Relaxed structures: Ag(001) on TiAl-ended Ti3AlN(001) (antiperovskite structure)

The metal film is strained to fit the substrate, and the learned potential PET-MAD placed it. DFT then relaxed the substrate's upper half and the film's two nearest planes, with the rest of the film rigid.

The substrate's slab alone (10 Al, 10 N and 30 Ti atoms), relaxed in r2SCAN+rVV10:
50
Lattice="4.1047 8.2094 0 -8.2094 4.1047 0 0 0 25.8613" pbc="T T F"
N -2.052 2.053 5.5
N -6.156 6.157 5.5
N -2.052 6.157 5.5
N 2.053 6.157 5.5
N -2.052 10.262 5.5
Ti -4.104 2.052 5.82
Ti 0 2.052 5.82
Ti -6.157 4.105 5.819
Ti -2.052 4.105 5.819
Ti 2.052 4.105 5.819
Ti -4.104 6.157 5.82
Ti 0.001 6.157 5.82
Ti -2.052 8.21 5.819
Ti 2.052 8.21 5.819
Ti -4.104 10.262 5.82
Al 0 0 7.698
Ti -2.052 2.052 7.698
Al -4.105 4.105 7.698
Al 0 4.105 7.698
Ti -6.157 6.157 7.698
Ti -2.052 6.157 7.698
Ti 2.052 6.157 7.698
Al -4.105 8.209 7.698
Al 0 8.209 7.698
Ti -2.052 10.262 7.698
Ti -4.105 2.052 9.75
N -2.052 2.052 9.75
Ti 0 2.052 9.75
Ti -6.157 4.105 9.75
Ti -2.052 4.105 9.75
Ti 2.052 4.105 9.75
N -6.157 6.157 9.75
Ti -4.105 6.157 9.75
N -2.052 6.157 9.75
Ti 0 6.157 9.75
N 2.052 6.157 9.75
Ti -2.052 8.209 9.75
Ti 2.052 8.209 9.75
Ti -4.105 10.262 9.75
N -2.052 10.262 9.75
Al 0 -0.001 11.757
Ti -2.053 2.052 11.779
Al -4.104 4.104 11.757
Al 0 4.104 11.757
Ti -6.157 6.157 11.779
Ti -2.053 6.157 11.779
Ti 2.052 6.157 11.779
Al -4.104 8.209 11.757
Al 0 8.209 11.757
Ti -2.053 10.261 11.779

The strained film alone (40 Ag atoms), relaxed in r2SCAN+rVV10:
40
Lattice="4.1047 8.2094 0 -8.2094 4.1047 0 0 0 25.8613" pbc="T T F"
Ag 0.736 1.972 14.098
Ag -2.138 2.382 14.098
Ag -5.011 2.793 14.098
Ag 1.146 4.845 14.098
Ag -1.727 5.256 14.098
Ag -4.601 5.666 14.098
Ag 1.557 7.719 14.098
Ag -1.317 8.129 14.098
Ag -4.19 8.54 14.098
Ag -3.78 11.413 14.098
Ag -0.906 0.741 16.089
Ag -0.495 3.614 16.089
Ag -3.369 4.025 16.089
Ag -6.242 4.435 16.089
Ag 2.788 6.077 16.089
Ag -0.085 6.488 16.089
Ag -2.958 6.898 16.089
Ag -5.832 7.309 16.089
Ag 0.325 9.361 16.089
Ag -2.548 9.771 16.089
Ag 0.738 1.974 18.128
Ag -2.135 2.385 18.128
Ag -5.009 2.795 18.128
Ag 1.148 4.847 18.128
Ag -1.725 5.258 18.128
Ag -4.598 5.668 18.128
Ag 1.559 7.721 18.128
Ag -1.315 8.131 18.128
Ag -4.188 8.541 18.128
Ag -3.777 11.415 18.128
Ag -0.904 0.743 20.166
Ag -0.494 3.616 20.166
Ag -3.367 4.026 20.166
Ag -6.24 4.437 20.166
Ag 2.79 6.079 20.166
Ag -0.083 6.489 20.166
Ag -2.956 6.9 20.166
Ag -5.83 7.31 20.166
Ag 0.327 9.363 20.166
Ag -2.546 9.773 20.166
